Relaxed surfaces of NbO2Mg2F3 (Pmn21)

Miller indices refer to the conventional cell with roughly a = 3.0 Å, b = 12.4 Å, c = 5.0 Å. A slab's termination, or an adsorbate's site, needn't be the most stable one. Unless it was free, the lattice is the bulk crystal's, which may come from another functional.

A (010) slab (6 F, 4 Mg, 2 Nb and 4 O atoms), relaxed in r2SCAN with the first 7 atoms held:
16
Lattice="2.9741 0 0 0 4.9902 0 0 0 27.0243" pbc="T T F"
F 0 0.269 11.81
F 1.487 2.334 12.064
Mg 0 1.77 13.195
O 1.487 0.902 14.476
O 0 3.233 14.605
Nb 0 4.968 15.78
Nb 1.487 2.473 15.918
F 1.487 2.859 7.422
Mg 0 3.297 8.478
F 1.487 4.324 9.439
F 0 1.755 9.683
Mg 1.487 0.861 10.664
O 1.487 0.746 17.103
O 0 3.384 17.212
Mg 1.487 4.322 18.533
F 0 4.553 19.628

A (010) slab (6 F, 4 Mg, 2 Nb and 4 O atoms), relaxed in r2SCAN:
16
Lattice="2.9741 0 0 0 4.9902 0 0 0 27.1449" pbc="T T F"
F 0 1.132 7.309
Mg 1.487 0.882 8.43
F 0 0.299 9.662
F 1.487 2.412 9.739
Mg 0 1.877 10.92
O 1.487 1.026 12.205
O 0 3.349 12.324
Nb 0 0.098 13.502
Nb 1.487 2.593 13.643
O 1.487 0.854 14.821
O 0 3.521 14.94
Mg 1.487 4.372 16.225
F 0 4.907 17.406
F 1.487 2.794 17.483
Mg 0 3.377 18.715
F 1.487 3.628 19.836

A (011) slab (18 F, 12 Mg, 6 Nb and 12 O atoms), relaxed in r2SCAN with the first 16 atoms held:
48
Lattice="2.9741 0 0 0 13.458 0 0 0 27.9496" pbc="T T F"
Nb 1.487 12.46 12.024
O 0 0.504 12.243
F 0 3.851 13.089
Mg 1.487 5.133 13.208
O 0 11.592 13.366
F 0 6.386 13.657
F 1.487 8.881 13.767
Nb 0 0.056 14.29
Mg 1.487 10.724 14.647
O 1.487 1.61 14.666
Mg 0 8.034 14.736
Mg 0 3.122 14.996
F 1.487 4.381 15.101
O 1.487 12.576 15.484
F 0 9.883 15.591
F 1.487 7.435 15.925
Nb 1.487 10.684 7.406
O 0 12.098 7.57
F 0 2.214 8.44
O 0 9.722 8.672
Mg 1.487 3.382 8.852
F 0 4.661 8.982
F 1.487 7.06 9.129
Nb 0 11.681 9.604
Mg 1.487 8.94 9.991
O 1.487 13.257 10.004
Mg 0 6.292 10.156
Mg 0 1.205 10.4
F 1.487 2.52 10.549
O 1.487 10.748 10.801
F 0 8.085 10.95
F 1.487 5.567 11.252
Nb 1.487 0.848 16.674
O 0 2.338 16.92
F 0 5.731 17.539
Mg 1.487 7.054 17.855
O 0 13.455 17.961
F 0 8.238 18.186
F 1.487 10.76 18.397
Nb 0 1.854 18.985
O 1.487 3.379 19.233
Mg 0 4.795 19.238
Mg 1.487 12.495 19.324
Mg 0 9.816 19.463
F 1.487 6.009 19.623
O 1.487 0.931 20
F 0 11.73 20.263
F 1.487 9.098 20.367
